Relaxed structures: amorphous Sb31As6Si6Se57

A learned potential made each cell by melting and quenching, and DFT then relaxed it at 0 K.

A cell of the glass, with its volume free (As6Sb30Se56Si6), relaxed in r2SCAN+rVV10:
98
Lattice="14.4451 0 0 0 14.4451 0 0 0 14.4451" pbc="T T T"
Sb 13.08 2.68 0.191
Se 2.942 6.878 0.159
Se 11.624 12.078 0.168
Sb 3.264 4.291 0.348
Sb 5.35 7.761 0.351
Se 5.868 4.228 0.603
Sb 5.999 14.443 0.693
Se 8.57 0.379 0.765
Se 14.132 6.5 0.815
Se 2.712 13.664 0.771
Si 11.848 6.56 1.147
Sb 0.144 14.186 1.605
Se 11.188 8.6 1.781
Si 6.188 11.242 1.812
Se 4.462 9.733 1.998
Se 0.607 10.815 1.971
Se 0.423 2.294 2.124
Se 11.039 4.969 2.564
Se 8.024 10.134 2.555
Se 11.921 0.394 2.813
Sb 10.609 12.628 2.752
Se 5.768 13.175 2.986
Sb 2.447 4.429 3.148
Se 7.616 6.561 3.348
Se 7.697 2.719 3.57
Sb 1.568 7.937 3.582
Sb 2.391 11.743 3.665
Se 4.098 2.566 3.777
Se 3.732 6.494 4.243
Sb 10.135 6.763 4.234
Sb 10.142 2.159 4.393
Sb 6.741 8.797 4.457
Se 12.143 11.539 4.586
Se 1.17 13.78 4.718
As 9.117 14.174 4.828
Se 14.195 6.558 4.946
Sb 6.706 0.707 5.385
Se 1.721 9.82 5.373
Sb 7.048 4.606 5.459
Sb 13.092 13.705 5.695
Se 0.936 3.186 5.997
Se 8.787 9.252 6.07
Sb 3.146 1.869 6.177
Se 9.522 5.124 6.186
Sb 13.135 8.268 6.621
Se 6.716 12.698 6.848
As 10.299 14.164 6.922
Sb 2.088 5.284 7.127
As 9.867 2.128 7.211
Se 6.187 6.736 7.252
Se 7.452 2.33 7.354
Se 4.197 3.813 7.6
Sb 4.364 9.362 7.594
Si 7.736 8.225 7.849
Se 3.325 11.769 7.873
Se 13.23 12.202 7.891
Se 12.396 6.283 8.163
Sb 8.974 12.212 8.265
Se 0.56 8.607 8.395
Se 6.568 9.807 9.08
Se 4.671 0.779 9.25
Se 12.619 1.573 9.165
Sb 5.467 12.758 9.24
Se 9.358 7.624 9.328
As 1.143 14.156 9.284
Si 14.257 6.696 9.444
Se 3.332 7.97 9.55
Se 1.136 4.878 9.556
As 13.212 13.778 9.797
Sb 8.433 5.308 10.022
Sb 10.177 1.887 10.158
Sb 1.659 11.667 10.337
Se 8.206 13.556 10.27
Se 10.812 4.412 10.396
Sb 5.552 7.318 10.781
Se 11.22 11.294 10.867
Se 1.419 1.171 11.157
Se 4.527 4.887 11.506
Se 14.149 7.529 11.628
Sb 3.828 0.666 11.713
Se 3.71 12.446 11.741
Sb 11.043 8.941 12.033
Se 7.182 2.308 12.101
Se 14.349 3.87 12.61
Se 7.937 5.945 12.599
Se 4.988 9.101 12.62
Se 10.776 1.297 12.714
Se 0.147 11.733 12.69
Sb 9.533 12.134 12.679
Si 6.311 4.356 12.788
Si 13.518 5.884 13.114
Se 8.768 9.685 13.064
Se 11.235 5.908 13.467
Se 13.7 0.414 13.675
As 8.937 2.366 13.832
Se 6.355 12.027 14.12
Sb 12.769 9.803 14.304
Sb 2.171 11.302 14.289

A cell of the glass, with its volume free (As6Sb32Se58Si6), relaxed in r2SCAN+rVV10:
102
Lattice="14.6524 0 0 0 14.6524 0 0 0 14.6524" pbc="T T T"
Se 5.24 4.365 0.119
Se 7.72 7.02 0.19
Se 11.273 3.036 0.288
Se 12.701 10.889 0.547
Sb 13.458 13.368 0.456
As 7.337 3.28 0.65
Se 6.394 10.502 1.034
Se 4.067 1.191 1.056
Sb 10.091 0.877 1.232
Sb 1.697 8.362 1.215
Se 0.471 2.694 1.47
Sb 8.554 9.149 1.545
Sb 4.384 13.392 1.876
Sb 13.388 4.518 2.077
Se 3.95 7.417 2.064
Sb 7.655 5.443 2.285
Se 6.879 13.907 2.346
Se 12.082 14.389 2.476
Sb 6.188 1.809 2.608
Se 10.235 5.485 2.594
Sb 2.552 4.048 3.015
Se 0.951 9.968 3.191
Se 11.727 8.761 3.252
Se 9.137 1.892 3.413
Se 0.625 5.827 3.63
Se 7.758 8.288 3.903
Se 9.647 11.951 3.876
Sb 0.067 1.187 3.951
Se 4.681 10.478 4.103
Se 3.429 14.08 4.274
As 12.926 3.17 4.363
Se 4.85 4.787 4.46
Sb 10.097 7.214 4.615
Si 11.286 10.514 4.611
Si 2.586 9.754 4.718
Se 13.253 11.568 4.988
Se 2.043 2.542 5.061
Si 3.989 12.203 5.44
Se 2.704 7.649 5.543
Sb 6.162 0.446 5.629
Sb 10.787 2.159 5.782
Sb 8.247 10.993 5.901
Sb 12.078 13.744 5.876
Se 9.209 4.232 6.143
Sb 14.365 4.565 6.136
Sb 5.187 7.592 6.428
Se 2.15 11.271 6.408
Se 14.348 0.151 6.519
Se 12.67 6.559 6.474
Se 10.42 9.677 6.561
Sb 5.851 4.193 6.793
Sb 14.427 8.497 6.814
Se 5.609 12.868 6.908
Se 8.367 0.701 7.114
As 4.574 1.882 7.312
Se 12.349 3.314 7.797
Se 8.526 6.997 8.083
Se 5.652 9.608 8.088
Sb 8.848 12.913 8.121
Se 4.424 5.868 8.245
Se 11.418 13.215 8.331
As 9.547 4.833 8.481
Se 2.614 13.928 8.637
Se 1.137 7.324 8.715
Se 13.124 9.736 8.758
Se 0.932 2.867 9.227
Sb 13.397 1.439 9.301
Se 5.443 1.171 9.431
As 7.364 4.001 9.43
Sb 0.684 12.598 9.732
As 7.792 1.612 10.013
Si 14.041 8.061 9.962
Se 9.305 10.277 9.965
Sb 4.407 12.533 10.202
Sb 5.638 8.237 10.28
Se 12.546 6.388 10.462
Sb 8.486 7.659 10.595
Sb 2.404 1.289 10.789
Se 2.38 10.965 10.769
Se 11.874 2.665 11.149
Se 7.895 13.385 11.166
Se 7.511 5.107 11.552
Si 8.123 11.159 11.649
Sb 1.22 5.016 11.724
Se 0.45 14.446 11.681
Se 5.95 10.352 11.882
Se 0.031 8.68 12.081
Sb 4.817 4.134 12.228
Se 7.237 1.975 12.39
Se 3.369 6.372 12.408
Se 4.136 13.803 12.517
Si 13.108 7.066 12.58
Sb 11.656 10.367 12.863
Se 2.197 2.967 12.976
Sb 12.984 1.837 13.277
Se 11.779 14.118 13.304
Sb 6.613 14.244 13.278
Se 14.145 5.4 13.747
Se 11.356 7.909 13.747
Se 9.235 11.005 13.659
Se 2.87 10.147 14.427
Sb 5.001 8.581 14.577

A cell of the glass, with its volume free (As6Sb30Se56Si6), relaxed in r2SCAN+rVV10:
98
Lattice="14.5697 0 0 0 14.5697 0 0 0 14.5697" pbc="T T T"
Se 2.448 1.66 0.166
Si 8.955 7.38 0.222
Sb 0.506 9.802 0.326
Sb 0.722 14.14 0.347
Sb 14.078 6.216 0.573
Se 6.76 6.768 0.592
Si 8.643 10.818 0.768
As 2.968 9.182 1.103
Se 13.26 2.29 1.16
Se 6.641 10.148 1.613
Se 1.685 5.237 1.758
Se 8.155 1.129 1.985
Sb 11.305 3.884 1.966
Se 13.823 8.333 2.022
As 3.155 11.499 1.994
Sb 4.35 0.681 2.062
Se 10.208 7.094 2.072
Se 4.783 3.273 2.265
Se 10.163 10.924 2.452
Sb 7.358 3.488 2.837
Se 0.883 11.467 2.776
Se 11.506 14.073 2.862
Se 1.995 0.506 3.152
Se 12.833 5.407 3.437
Sb 6.327 12.114 3.368
Sb 0.353 3.819 3.479
Sb 9.002 8.912 3.626
Sb 9.546 0.63 4.137
Se 4.193 10.91 4.155
Se 10.723 2.943 4.333
Se 4.933 6.004 4.604
Sb 2.297 7.134 4.607
Sb 13.375 14.103 4.679
Se 5.103 0.276 4.917
Sb 4.391 3.384 5.338
Se 7.053 2.964 5.359
As 7.909 11.363 5.4
Sb 2.741 13.965 5.395
Se 14.287 8.358 5.503
Se 10.763 8.885 5.538
Se 12.899 11.685 5.456
Se 1.37 4.947 5.625
Sb 0.721 10.756 5.919
Se 8.285 6.096 6.008
Se 6.745 9.404 6.247
Se 1.657 1.56 6.419
Se 12.178 0.655 6.727
Se 2.966 7.935 7.009
Sb 5.178 6.459 7.195
Sb 6.603 13.145 7.202
Sb 9.02 8.229 7.32
Se 12.032 4.896 7.355
Se 4.042 11.493 7.45
Sb 9.488 4.287 7.457
Se 8.693 0.297 7.739
Sb 10.82 13.236 7.661
Se 4.473 4.111 7.929
Sb 14.478 7.885 8.122
Se 0.374 10.357 8.579
Se 11.951 8.315 8.897
Sb 5.668 10.003 8.892
Sb 1.989 1.469 8.989
Se 4.871 0.186 9.085
Se 7.628 11.647 9.148
Si 11.564 6.094 9.235
Si 3.611 12.928 9.229
Se 1.397 13.46 9.289
Se 14.118 2.385 9.381
Se 9.35 5.725 9.654
As 11.992 13.756 10.085
Se 7.352 2.654 10.285
Sb 0.41 4.618 10.418
Se 3.051 7.842 10.442
Sb 8.342 0.278 10.455
As 10.774 1.31 10.591
Se 4.383 11.633 10.995
Se 12.627 5.429 11.136
Se 10.611 12.183 11.278
Se 6.172 6.324 11.508
Se 3.952 3.252 11.709
Sb 2.373 10.058 11.746
Si 5.991 2.435 12.113
Sb 3.197 0.701 12.385
Se 14.091 0.212 12.626
Sb 3.776 6.85 12.74
Se 5.719 0.299 12.909
Se 10.145 1.075 12.934
Se 0.791 3.886 12.881
Sb 13.095 2.566 13.109
Se 9.581 5.886 13.193
Si 7.297 5.544 13.289
Se 0.653 7.592 13.256
As 4.237 9.374 13.567
Sb 10.917 13.222 13.629
Se 9.182 9.359 13.673
Se 2.457 12.716 13.713
Se 7.082 3.362 13.896
Se 8.422 12.827 14.322

A cell of the glass, with its volume free (As6Sb32Se58Si6), relaxed in r2SCAN+rVV10:
102
Lattice="14.6128 0 0 0 14.6128 0 0 0 14.6128" pbc="T T T"
Si 13.056 5.242 0.056
As 12.441 10.088 0.206
Sb 8.966 0.081 0.276
Se 0.261 6.553 0.449
Se 4.216 5.126 0.998
Se 12.405 13.345 1.045
Sb 6.032 2.294 1.317
Se 6.702 8.239 1.265
Se 10.264 1.993 1.444
Sb 12.81 1.16 1.536
Se 10.112 7.464 1.692
Se 6.842 14.489 1.819
Sb 4.055 7.689 1.861
Se 9.492 11.316 1.943
Sb 6.883 10.827 2.044
Se 12.236 4.648 2.086
Sb 0.283 11.628 2.138
Se 1.088 3.236 2.237
Se 2.551 12.947 2.44
Si 3.226 4.071 2.768
Si 10.104 9.364 2.944
Sb 14.593 5.662 2.965
Se 1.114 9.06 2.969
Se 4.332 2.156 3.32
Se 12.209 9.646 3.775
Se 4.343 10.386 3.994
Se 13.342 1.019 4.208
Se 2.633 5.544 4.341
Se 5.591 6.685 4.391
Se 8.511 9.117 4.546
Sb 10.227 2.52 4.628
Se 7.674 3.039 4.598
Sb 8.23 6.43 4.691
Si 2.204 9.934 4.739
Sb 12.08 13.448 4.747
Sb 2.175 13.861 4.848
Se 9.718 0.001 4.976
Se 0.948 11.673 5.621
Se 11.101 6.664 5.812
Se 4.551 13.249 5.772
Sb 5.213 8.78 5.904
Se 13.871 4.39 5.969
Sb 1.548 3.156 6.127
Sb 11.457 9.208 6.225
Sb 7.154 1.104 6.371
Se 2.652 8.473 6.443
Se 4.718 2.096 6.956
Se 13.94 8.969 6.971
Se 7.775 11.506 7.006
Se 10.494 3.364 7.168
Se 7.618 6.513 7.166
Se 12.73 13.18 7.24
Se 1.034 1.094 7.749
Sb 13.045 1.113 8.027
Sb 3.982 14.404 8.044
As 2.358 4.728 8.136
Sb 13.482 5.805 8.245
Sb 10.021 6.203 8.173
Sb 5.037 4.57 8.434
Sb 8.553 2.412 8.615
Sb 9.765 11.004 8.743
Se 4.626 11.13 8.837
Si 6.696 12.109 8.896
Se 9.834 0.198 9.135
As 13.229 9.942 9.117
Se 6.346 14.344 9.161
Sb 1.21 7.148 9.344
Se 10.024 8.509 9.426
Se 13.734 3.716 9.726
Sb 0.619 11.644 9.772
Se 5.104 6.839 9.997
As 1.52 3.52 10.114
Se 13.408 0.446 10.527
Se 5.059 3.052 10.524
Se 13.592 8.129 10.625
Se 7.993 11.482 10.649
Se 2.05 9.858 11.049
Se 10.739 3.312 11.21
Se 11.594 11.832 11.228
Sb 10.956 0.709 11.423
Se 1.613 5.588 11.406
Sb 4.185 11.259 11.395
Se 3.183 13.645 11.471
Se 7.881 5.573 11.865
Sb 5.262 5.231 11.978
As 13.846 12.13 12.081
Se 9.385 9.15 13.03
Se 7.809 1.625 13.102
Se 11.662 6.357 13.205
As 14.283 9.914 13.158
Sb 9.244 3.852 13.279
Se 13.459 3.35 13.445
Sb 6.032 9.07 13.4
Sb 10.484 11.498 13.605
Se 0.885 0.636 13.863
Se 4.336 1.969 13.926
Se 3.598 8.385 13.945
Sb 1.375 3.159 14.107
Sb 3.266 14.19 14.055
Si 11.008 8.243 14.341
Se 6.217 11.569 14.264
Se 1.325 11.271 14.412

A cell of the glass, with its volume free (As6Sb30Se56Si6), relaxed in r2SCAN+rVV10:
98
Lattice="14.3688 0 0 0 14.3688 0 0 0 14.3688" pbc="T T T"
Se 3.659 7.305 0.321
Se 9.222 11.277 0.377
Se 11.965 13.95 0.68
Si 0.713 3.361 1.04
Se 14.016 5.386 0.981
Se 1.415 13.566 1.019
Sb 3.444 11.16 1.052
Se 2.958 3.594 1.221
Se 8.622 3.755 1.215
Sb 5.474 8.973 1.31
Sb 10.378 8.958 1.309
Sb 7.062 13.743 1.403
Sb 10.789 1.924 1.488
Se 5.368 1.323 1.643
Si 10.815 12.282 1.64
Se 5.826 5.29 2.298
Se 12.164 10.6 2.338
Sb 3.315 5.878 2.493
Se 14.101 2.047 2.631
As 8.834 0.751 2.969
Sb 12.541 4.858 3.132
Se 8.584 8.424 3.108
Se 12.131 7.482 3.318
Se 4.629 12.244 3.256
Se 1.601 10.096 3.445
Se 10.026 13.139 3.665
Se 4.998 8.569 3.863
Sb 6.197 3.577 4.218
Si 3.714 10.424 4.261
Sb 8.171 11.1 4.686
Se 3.711 3.273 5.038
Se 14.233 5.08 5.051
Se 1.699 14.021 5.107
Sb 0.365 2.478 5.208
Sb 10.232 7.843 5.212
Sb 0.351 8.543 5.279
Sb 4.102 0.676 5.377
Se 12.26 1.418 5.382
Se 10.469 10.396 5.733
Se 6.89 5.598 5.755
Sb 11.055 3.572 6.064
Se 7.619 13.239 6.209
Se 3.985 11.072 6.447
Se 2.442 7.683 6.594
Se 8.781 2.417 6.734
Se 0.23 10.517 7.033
Se 12.389 7.635 7.248
Se 7.69 9.508 7.208
Si 2.361 9.803 7.428
As 7.745 4.435 7.687
Sb 1.693 13.584 7.74
Se 3.852 0.665 7.972
Se 11.2 13.355 8.084
Se 1.747 4.454 8.333
As 5.843 8.366 8.296
Se 12.125 3.799 8.403
Sb 8.1 12.083 8.421
Se 0.032 1.125 8.498
Se 5.818 3.201 8.492
Sb 10.793 6.039 8.452
Sb 4.136 5.219 8.823
Se 5.563 12.16 9.33
Se 7.932 0.453 9.561
Se 10.71 9.994 9.655
Se 2.643 10.064 9.663
As 7.608 7.427 9.779
Si 4.934 10.002 9.822
Sb 10.526 0.762 9.926
Sb 1.862 2.334 9.932
Si 11.623 12.044 9.909
Se 13.881 11.799 10.216
Sb 12.88 8.615 10.324
Se 11.501 6.492 10.88
Se 4.135 4.444 11.348
Se 1.281 7.294 11.343
Sb 7.975 9.537 11.415
Se 2.103 13.778 11.38
As 0.052 3.549 11.593
Se 5.237 1.167 11.702
Se 8.077 4.137 11.705
Se 10.725 13.176 11.671
Sb 6.911 13.57 11.708
As 14.102 13.654 11.791
Se 5.318 9.447 11.993
Sb 6.578 6.383 12.093
Sb 1.935 5.154 12.608
Se 12.583 9.155 12.892
Se 1.828 10.601 12.931
Se 11.117 2.438 13.181
Se 8.535 7.819 13.238
Se 0.345 2.044 13.528
Sb 9.925 4.685 13.475
Sb 0.613 8.406 13.621
Sb 3.149 0.344 13.669
Se 8.221 0.59 13.683
Se 4.818 12.631 13.748
Sb 6.497 2.617 13.886
Sb 14.227 12.056 13.994

A cell of the glass, with its volume free (As6Sb32Se58Si6), relaxed in r2SCAN+rVV10:
102
Lattice="14.625 0 0 0 14.625 0 0 0 14.625" pbc="T T T"
Sb 7.303 5.179 0.012
Se 9.632 6.595 0.476
Sb 2.279 13.029 0.54
Se 13.178 12.983 0.466
Se 8.807 0.829 0.933
Se 11.323 3.463 0.854
Si 0.705 2.293 0.991
Sb 2.225 10.099 1.13
Se 0.075 4.528 1.237
Se 4.859 6.898 1.178
Se 4.764 13.325 1.233
Se 13.089 9.257 1.324
Sb 10.386 10.736 1.404
Sb 6.335 9.015 1.486
Se 2.752 2.053 1.992
Si 9.486 2.732 2.003
Se 13.959 1.046 2.395
Se 8.003 11.946 2.409
Se 11.89 12.652 2.444
Se 7.752 4.06 2.493
As 12.859 4.047 2.709
As 0.035 10.509 2.789
Se 12.398 6.35 3.192
Se 3.769 10.092 3.189
Sb 9.217 14.231 3.284
Se 9.998 9.243 3.505
Sb 4.406 12.582 3.648
Se 1.845 13.019 3.846
Sb 1.39 0.996 3.972
Se 10.358 2.24 4.131
Se 6.939 0.464 4.301
Se 0.353 8.757 4.397
Si 8.728 10.899 4.413
Se 2.969 6.504 4.594
Sb 5.243 5.294 4.851
Sb 1.854 4.176 4.972
Se 4.147 2.96 5.216
Sb 10.731 5.729 5.16
Sb 8.081 2.476 5.482
Se 7.002 10.081 5.624
Sb 13.148 11.439 5.736
Se 9.773 12.412 5.687
Se 13.595 14.043 5.98
Se 12.39 4.036 6.237
Se 11.764 7.945 6.16
As 0.997 10.347 6.167
Sb 14.021 6.001 6.746
Sb 6.777 12.521 6.71
Se 2.353 0.548 7.263
Se 5.733 5.668 7.369
Se 9.409 1.54 7.509
Se 1.334 4.298 7.512
Se 5.621 0.939 7.823
Se 4.494 11.746 7.823
Si 0.311 14.323 7.824
Se 0.486 8.829 8.007
Se 12.101 11.182 8.131
Se 9.242 5.926 8.151
Sb 10.16 8.373 8.175
Sb 3.832 7.639 8.589
Se 1.093 12.437 8.843
Sb 4.371 3.85 8.885
Se 6.262 8.574 8.893
Se 13.89 1.315 9.061
Se 8.087 12.815 9.074
As 13.033 5.902 9.223
Sb 3.773 14.524 9.395
Sb 7.666 1.045 9.481
Si 5.154 10.425 9.594
Sb 11.876 14.386 9.576
Sb 14.073 10.534 9.693
Sb 10.732 4.649 9.899
As 12.121 8.021 9.99
Se 6.749 3.78 10.133
Se 3.613 5.845 10.45
Se 3.283 9.574 10.564
Se 2.767 1.989 10.682
Se 10.493 1.33 11.074
Sb 0.18 4.975 11.09
Se 8.427 9.907 11.108
Sb 6.724 11.87 11.14
Sb 10.474 11.517 11.399
As 10.574 6.838 11.501
Se 13.081 13.406 11.768
Se 6.114 0.646 12.138
Si 6.455 2.893 12.285
Se 12.761 3.884 12.328
Se 6.906 7.134 12.444
Se 0.099 7.185 12.398
Se 2.931 13.07 12.619
Se 11.585 9.669 12.909
Sb 3.393 1.055 13.078
Se 8.555 3.436 13.056
Sb 11.353 0.093 13.317
Sb 4.478 7.686 13.283
Se 9.471 12.891 13.344
Sb 12.373 6.247 13.443
Se 0.658 1.654 13.489
Se 4.887 3.903 13.517
Sb 13.751 10.699 13.867
Sb 8.385 8.599 14.081
Se 5.103 10.136 14.059
